Relaxed surfaces of Nb5TcNi2B6 (Cm)

Miller indices refer to the conventional cell with roughly a = 8.6 Å, b = 3.2 Å, c = 10.9 Å, beta = 90.0°. A slab's termination, or an adsorbate's site, needn't be the most stable one. Unless it was free, the lattice is the bulk crystal's, which may come from another functional.

A (001) slab (6 B, 5 Nb, 2 Ni and 1 Tc atoms), relaxed in r2SCAN with the first 7 atoms held:
14
Lattice="3.2379 0 0 -1.619 4.3222 0 0 0 24.5659" pbc="T T F"
B 1.619 0.719 10.597
Nb 0 2.475 10.629
Ni 1.619 4.303 11.746
Tc 1.619 1.836 12.874
B 0 3.538 12.863
B 0 2.537 14.423
Nb 1.619 4.32 14.411
B 1.619 0.816 7.542
Nb 0 2.433 7.471
Nb 1.619 4.273 8.96
B 1.619 1.777 9.054
Nb 1.619 1.784 16.001
B 0 3.544 16.002
Ni 1.619 4.216 17.062

A (310) slab (30 B, 25 Nb, 10 Ni and 5 Tc atoms), relaxed in r2SCAN with the first 19 atoms held:
70
Lattice="6.5016 0 0 0.0038 10.9407 0 0 0 24.4268" pbc="T T F"
Tc 2.433 9.401 10.376
B 4.779 1.599 10.579
B 4.775 9.391 10.571
B 5.785 3.947 11.708
B 5.774 7.126 11.695
Nb 1.659 3.918 11.943
Nb 1.649 7.157 11.931
B 1.686 0.011 11.975
Nb 4.081 -0.001 12.231
Ni 4.074 2.764 12.222
Nb 4.069 5.522 12.215
Ni 4.074 8.275 12.22
Nb 6.486 1.606 12.497
B 6.462 5.539 12.469
Tc 0.015 9.402 12.528
B 2.36 1.6 12.732
B 2.356 9.392 12.724
B 3.355 7.126 13.848
B 3.366 3.947 13.861
B 4.194 3.879 7.541
B 4.202 7.296 7.569
Nb 0.013 3.887 7.665
Nb 0.002 7.173 7.679
B 6.488 10.917 7.814
Ni 2.409 2.778 7.943
Nb 2.432 5.498 7.938
B 4.83 5.547 7.984
Ni 2.417 8.21 7.967
Nb 2.396 10.863 8.039
B 0.693 1.529 8.246
Nb 4.823 1.58 8.168
B 0.652 9.396 8.254
Tc 4.855 9.377 8.343
B 1.697 7.098 9.539
B 1.706 3.957 9.556
B 4.103 0.017 9.832
Nb 4.089 3.938 9.817
Nb 4.072 7.112 9.838
Ni 0.009 2.75 10.015
Nb 6.475 5.509 10.026
Ni 0.033 8.247 10.051
Nb 6.502 10.933 10.139
Nb 2.399 1.609 10.314
B 2.367 5.532 10.307
B 5.762 0.018 14.109
Nb 5.738 3.922 14.138
Nb 5.731 7.146 14.107
Nb 1.652 5.516 14.331
Ni 1.66 8.249 14.334
Nb 1.677 0.002 14.404
Ni 1.634 2.781 14.416
Nb 4.048 1.604 14.619
B 4.04 5.541 14.641
Tc 4.105 9.43 14.596
B 6.426 9.408 14.832
B 6.434 1.584 14.876
B 0.924 4.004 16.164
B 0.931 7.125 16.191
Nb 3.297 7.157 16.237
Nb 3.302 3.944 16.282
Ni 5.706 2.73 16.508
Nb 5.759 5.538 16.516
Ni 5.717 8.32 16.45
Tc 1.742 9.426 16.524
Nb 5.698 10.935 16.477
B 3.316 0.063 16.645
B 1.621 5.558 16.636
Nb 1.617 1.643 16.747
B 3.923 9.392 16.844
B 3.937 1.675 16.934

A (100) slab (18 B, 15 Nb, 6 Ni and 3 Tc atoms), relaxed in r2SCAN with the first 14 atoms held:
42
Lattice="3.2379 0 0 0 10.9407 0 0 0 26.7445" pbc="T T F"
B 1.619 1.55 11.712
B 1.619 9.342 11.723
Nb 0 0.002 12.493
Ni 0 2.666 12.478
Nb 0 5.419 12.472
Ni 0 8.178 12.481
B 1.619 3.815 13.217
B 1.619 6.994 13.234
Tc 1.619 1.538 14.332
B 1.619 5.402 14.252
Nb 1.619 9.335 14.291
Nb 0 3.783 14.973
Nb 0 7.022 14.989
B 0 10.929 15.032
B 0 9.297 7.668
B 0 1.601 7.8
Nb 1.619 0.001 8.105
Ni 1.619 8.202 8.097
Ni 1.619 2.691 8.207
Nb 1.619 5.428 8.195
B 0 3.866 8.876
B 0 6.964 8.895
B 0 5.407 9.911
Tc 0 1.524 10.047
Nb 0 9.326 9.986
Nb 1.619 3.798 10.639
Nb 1.619 7.02 10.643
B 1.619 10.933 10.678
B 0 1.542 16.031
B 0 9.312 16.07
Ni 1.619 2.672 16.785
Nb 1.619 5.421 16.797
Nb 1.619 10.92 16.764
Ni 1.619 8.195 16.89
B 0 3.837 17.541
B 0 7.003 17.613
Tc 0 1.519 18.549
B 0 5.38 18.549
Nb 0 9.408 18.709
B 1.619 0.16 19.107
Nb 1.619 3.713 19.209
Nb 1.619 6.968 19.297

A (201) slab (18 B, 15 Nb, 6 Ni and 3 Tc atoms), relaxed in r2SCAN with the first 14 atoms held:
42
Lattice="3.2379 0 0 -1.619 11.7614 0 0 0 25.9253" pbc="T T F"
Nb 1.619 2.842 11.411
Ni 0 7.6 11.498
Tc 0 0.519 11.639
Nb 0 5.031 12.503
B 1.619 6.776 12.634
Nb 1.619 9.341 12.756
B 0 11.097 12.86
B 1.619 1.154 13.219
Ni 0 2.474 13.521
B 1.619 3.813 13.786
B 1.619 5.669 14.166
Nb 0 7.447 14.256
B 0 9.991 14.386
Nb 0 0.001 14.515
Nb 0 1.11 7.495
Ni 1.619 5.901 7.581
Tc 0 10.83 7.828
Nb 1.619 3.4 8.454
B 0 5.187 8.616
Nb 0 7.771 8.706
B 1.619 9.518 8.866
B 1.619 11.33 9.31
Ni 1.619 0.927 9.553
B 0 2.223 9.76
B 0 4.058 10.099
Nb 1.619 5.863 10.245
B 1.619 8.379 10.324
Nb 0 10.161 10.543
Nb 0 4.411 15.438
Ni 1.619 9.192 15.518
Tc 1.619 2.119 15.695
Nb 1.619 6.654 16.588
B 0 8.443 16.61
B 0 0.931 16.815
Nb 0 10.924 16.765
B 0 2.74 17.283
Ni 1.619 4.112 17.519
B 0 5.476 17.646
B 0 7.367 18.073
Nb 1.619 9.011 18.239
B 1.619 11.619 18.248
Nb 1.619 1.465 18.433

A (20-1) slab (18 B, 15 Nb, 6 Ni and 3 Tc atoms), relaxed in r2SCAN with the first 14 atoms held:
42
Lattice="3.2379 0 0 1.619 11.7656 0 0 0 25.9566" pbc="T T F"
Nb 1.619 7.204 11.409
Ni 3.238 2.486 11.493
Nb 3.238 9.612 11.609
Nb 3.238 5.049 12.498
B 1.619 3.284 12.602
Tc 1.619 0.756 12.803
B 1.619 10.823 12.885
B 1.619 8.973 13.243
Ni 3.238 7.611 13.52
B 1.619 6.234 13.786
B 1.619 4.379 14.148
Nb 3.238 2.608 14.223
B 3.238 0.14 14.39
Nb 3.238 10.178 14.547
Nb 3.238 8.933 7.443
Ni 1.619 4.007 7.677
Nb 1.619 11.154 7.654
Nb 1.619 6.691 8.441
B 3.238 4.893 8.555
B 1.619 0.669 8.879
Tc 3.238 2.331 8.855
B 3.238 10.591 9.248
Ni 1.619 9.204 9.5
B 3.238 7.841 9.754
B 3.238 6 10.073
Nb 1.619 4.189 10.216
B 1.619 1.737 10.348
Nb 1.619 11.763 10.545
Ni 1.619 0.891 15.509
Nb 3.238 5.639 15.45
Nb 1.619 8.014 15.642
B 3.238 1.6 16.598
Nb 1.619 3.43 16.595
B 3.238 9.212 16.83
Tc 1.619 10.942 16.781
B 3.238 7.388 17.335
B 3.238 4.611 17.647
Ni 1.619 5.981 17.573
B 3.238 2.682 18.07
Nb 1.619 1.045 18.201
B 3.238 10.353 18.191
Nb 1.619 8.739 18.44

A (101) slab (24 B, 20 Nb, 8 Ni and 4 Tc atoms), relaxed in r2SCAN with the first 22 atoms held:
56
Lattice="3.2379 0 0 0 13.9401 0 0 0 27.763" pbc="T T F"
B 0 9.528 11.57
Tc 0 13.607 11.671
Nb 0 7.055 12.179
B 1.619 5.327 12.605
B 1.619 3.44 12.776
Ni 0 2.081 12.909
Ni 1.619 9.085 12.886
B 1.619 0.73 13.001
B 1.619 12.826 13.182
Nb 0 11.115 13.589
Nb 0 4.504 14.174
B 0 8.624 14.211
Nb 0 0 14.574
Nb 1.619 6.915 14.589
B 1.619 12.207 14.962
Tc 1.619 2.346 15.063
Nb 1.619 9.733 15.571
B 0 8.005 15.997
B 0 6.119 16.169
Ni 1.619 4.76 16.302
Ni 0 11.763 16.278
B 0 3.409 16.393
Nb 0 12.943 7.488
B 0 3.151 7.599
Nb 1.619 1.522 7.793
Nb 0 8.631 7.838
B 1.619 7.055 8.337
Tc 1.619 10.968 8.398
Nb 1.619 4.359 8.657
B 0 2.592 9.252
B 0 0.729 9.379
Ni 0 6.428 9.416
Ni 1.619 13.365 9.531
B 0 12.025 9.678
B 0 10.138 9.818
Nb 1.619 8.449 10.234
Nb 1.619 1.83 10.77
B 1.619 5.956 10.781
Nb 0 4.24 11.151
Nb 1.619 11.264 11.218
B 0 1.543 16.56
Nb 1.619 13.784 17.006
Nb 1.619 7.183 17.549
B 1.619 11.348 17.57
Nb 1.619 2.648 17.926
Nb 0 9.609 18.049
B 0 0.932 18.426
Tc 0 4.967 18.524
Nb 0 12.373 19.025
B 1.619 10.694 19.252
B 1.619 8.762 19.397
Ni 1.619 0.59 19.641
B 1.619 5.96 19.57
Ni 0 7.403 19.6
B 1.619 4.164 19.821
Nb 0 2.586 20.294

A (203) slab (24 B, 20 Nb, 8 Ni and 4 Tc atoms), relaxed in r2SCAN with the first 22 atoms held:
56
Lattice="3.2379 0 0 -1.619 16.9613 0 0 0 26.3248" pbc="T T F"
Nb 1.619 1.03 10.966
B 1.619 12.287 11.117
Nb 0 6.433 11.288
Ni 1.619 8.563 11.576
Nb 0 10.693 11.858
B 1.619 4.825 12.052
Nb 0 13.658 12.258
Tc 1.619 16.054 12.269
B 1.619 3.011 12.597
Ni 0 1.706 12.999
B 0 8.376 12.966
B 1.619 12.037 12.985
B 1.619 0.4 13.359
Nb 1.619 6.778 13.678
Nb 0 4.332 13.754
B 0 15.59 13.905
Nb 1.619 9.736 14.076
Ni 0 11.866 14.364
Nb 1.619 13.995 14.646
B 0 8.128 14.84
Nb 0 -0.001 15.046
Tc 1.619 2.396 15.057
B 0 1.712 7.599
Nb 1.619 0.144 8.104
Nb 1.619 14.573 8.294
Nb 1.619 3.063 8.456
B 0 8.944 8.561
Ni 0 5.235 8.865
Nb 1.619 7.417 9.037
B 0 1.474 9.328
Nb 1.619 10.374 9.41
Tc 0 12.873 9.567
B 1.619 16.644 9.811
B 1.619 5.067 10.101
Ni 0 15.405 10.216
B 0 8.762 10.284
B 1.619 14.107 10.62
Nb 0 3.453 10.888
B 0 6.307 15.39
B 1.619 11.722 15.704
Ni 1.619 4.978 15.767
B 0 15.328 15.837
B 0 3.706 16.151
Nb 1.619 7.638 16.495
Nb 0 10.111 16.535
B 0 1.931 16.609
Nb 0 13.016 16.916
Ni 1.619 15.186 17.074
Nb 1.619 0.367 17.469
B 1.619 11.422 17.483
Nb 1.619 3.263 17.836
Tc 0 5.716 17.762
B 1.619 9.533 18.006
B 0 1.685 18.345
Ni 0 8.227 18.495
B 1.619 6.765 18.639

A (20-3) slab (24 B, 20 Nb, 8 Ni and 4 Tc atoms), relaxed in r2SCAN with the first 22 atoms held:
56
Lattice="3.2379 0 0 1.619 16.9699 0 0 0 25.6829" pbc="T T F"
B 3.238 12.272 10.84
Ni 1.619 1.983 10.912
B 1.619 8.657 10.925
B 3.238 3.313 11.312
Nb 1.619 13.876 11.585
Nb 3.238 16.29 11.646
B 3.238 5.112 11.873
Nb 1.619 10.909 11.948
Ni 3.238 8.791 12.272
Tc 1.619 6.647 12.606
B 3.238 12.504 12.72
Nb 3.238 1.346 12.963
Nb 1.619 3.757 13.032
B 3.238 14.31 13.28
B 1.619 8.968 13.626
B 3.238 5.352 13.711
Ni 1.619 15.649 13.698
B 1.619 0.009 14.099
Nb 3.238 10.572 14.371
Nb 1.619 12.986 14.433
B 1.619 1.808 14.66
Nb 3.238 7.605 14.734
Nb 3.238 7.998 7.463
Nb 1.619 10.322 7.545
B 1.619 4.004 7.962
Ni 3.238 5.274 8.093
B 1.619 15.58 8.279
B 3.238 11.666 8.39
B 1.619 6.649 8.524
Nb 1.619 0.154 8.772
Nb 3.238 2.665 8.83
B 1.619 8.42 9.077
Nb 3.238 14.198 9.091
Ni 1.619 12.077 9.522
Tc 3.238 9.927 9.825
B 1.619 15.827 10.006
Nb 1.619 4.689 10.185
Nb 3.238 7.068 10.252
B 3.238 0.652 10.485
Ni 1.619 5.487 15.041
Tc 3.238 3.331 15.349
B 1.619 9.203 15.525
Nb 3.238 0.478 15.797
Nb 3.238 15.024 15.837
B 1.619 11.017 16.073
B 3.238 5.649 16.312
Ni 3.238 12.387 16.503
B 1.619 2.069 16.586
B 1.619 13.748 16.721
Nb 3.238 9.738 17.142
Nb 1.619 7.235 17.173
B 1.619 15.565 17.385
Nb 1.619 4.332 17.531
Ni 3.238 2.162 17.777
Tc 3.238 16.967 17.891
B 3.238 5.837 18.045

A (112) slab (24 B, 20 Nb, 8 Ni and 4 Tc atoms), relaxed in r2SCAN with the first 20 atoms held:
56
Lattice="4.6155 0 0 2.2768 12.508 0 0 0 25.4079" pbc="T T F"
B 2.382 8.313 11.057
Nb 4.613 -0.001 11.358
Nb 2.25 1.833 11.362
Nb 3.473 4.472 11.372
Nb 5.731 6.303 11.377
B 5.59 10.551 11.694
B 4.652 12.086 12.143
B 1.262 4.06 12.173
Tc 3.428 10.115 12.503
Ni 4.603 2.419 12.694
Ni 5.739 8.709 12.713
Nb 3.459 7.308 12.937
B 3.325 0.795 13.224
B 2.215 5.28 13.257
B 1.247 6.844 13.709
Nb 1.114 0.364 14.014
Nb 2.337 3.003 14.024
Nb 4.596 4.833 14.029
Nb 5.755 11.037 14.01
B 4.454 9.081 14.346
Ni 2.159 5.211 7.573
Nb 5.692 10.341 7.821
B 0.925 3.656 8
B 4.593 8.333 8.06
B 3.567 9.742 8.418
Nb 1.139 1.421 8.734
Nb 3.379 3.309 8.707
Nb 4.61 5.984 8.676
Nb 2.246 7.815 8.704
B 6.73 12.027 9.115
B 3.52 1.031 9.42
B 2.409 5.545 9.528
Tc 4.541 11.529 9.883
Ni 1.122 3.886 10.066
Ni 2.288 10.184 10.06
Nb 4.604 8.76 10.33
B 4.454 2.256 10.543
B 3.364 6.752 10.585
B 3.493 10.627 14.795
B 4.765 2.582 14.858
Tc 2.283 8.668 15.079
Ni 3.473 0.963 15.304
Ni 4.577 7.25 15.351
Nb 2.356 5.882 15.593
B 1.082 3.772 15.929
B 4.439 11.82 15.902
B 4.831 5.324 16.409
Nb 4.621 9.578 16.619
Nb 1.295 1.5 16.693
Nb 3.51 3.408 16.711
Nb 2.206 11.465 16.66
B 3.266 7.782 17.131
B 3.738 1.253 17.301
B 2.29 9.2 17.295
Tc 5.815 7.264 17.515
Ni 3.583 5.957 17.779

A (10-1) slab (24 B, 20 Nb, 8 Ni and 4 Tc atoms), relaxed in r2SCAN with the first 23 atoms held:
56
Lattice="3.2379 0 0 0 13.9471 0 0 0 29.1479" pbc="T T F"
Nb 0 8.894 11.654
Nb 0 1.433 12.139
B 1.619 3.15 12.576
B 1.619 5.031 12.765
Ni 0 6.427 12.907
Ni 1.619 13.37 12.879
B 1.619 7.81 13.034
B 1.619 9.685 13.224
Tc 0 11.336 13.635
Nb 0 3.965 14.159
B 0 13.814 14.171
Nb 1.619 1.587 14.581
Nb 0 8.588 14.63
Nb 1.619 6.213 15.044
B 1.619 10.288 14.977
Nb 1.619 12.7 15.529
B 0 0.47 15.967
B 0 2.35 16.155
Ni 1.619 3.746 16.297
Ni 0 10.689 16.27
B 0 5.129 16.424
B 0 7.004 16.614
Tc 1.619 8.655 17.026
B 0 5.316 7.616
Nb 1.619 6.873 7.87
Nb 1.619 11.811 8.478
Nb 1.619 4.157 8.735
B 0 5.856 9.274
B 0 7.717 9.391
Ni 1.619 9.164 9.434
Ni 0 2.009 9.556
B 0 10.578 9.638
B 0 12.368 9.96
Tc 1.619 0.008 10.269
B 1.619 2.502 10.684
Nb 1.619 6.657 10.77
Nb 0 4.259 11.176
Nb 1.619 11.255 11.273
B 0 12.995 11.604
Nb 1.619 1.269 17.575
B 1.619 11.079 17.581
Nb 0 12.861 17.948
Nb 1.619 5.911 18
Nb 0 3.5 18.419
B 0 7.646 18.404
Nb 0 10.051 18.979
B 1.619 11.76 19.255
B 1.619 13.563 19.536
Ni 1.619 7.974 19.618
Ni 0 1.017 19.801
B 1.619 2.448 19.844
B 1.619 4.301 19.874
Tc 0 5.93 20.323
Nb 0 12.444 20.745
Nb 0 3.389 21.319
B 1.619 5.016 21.457
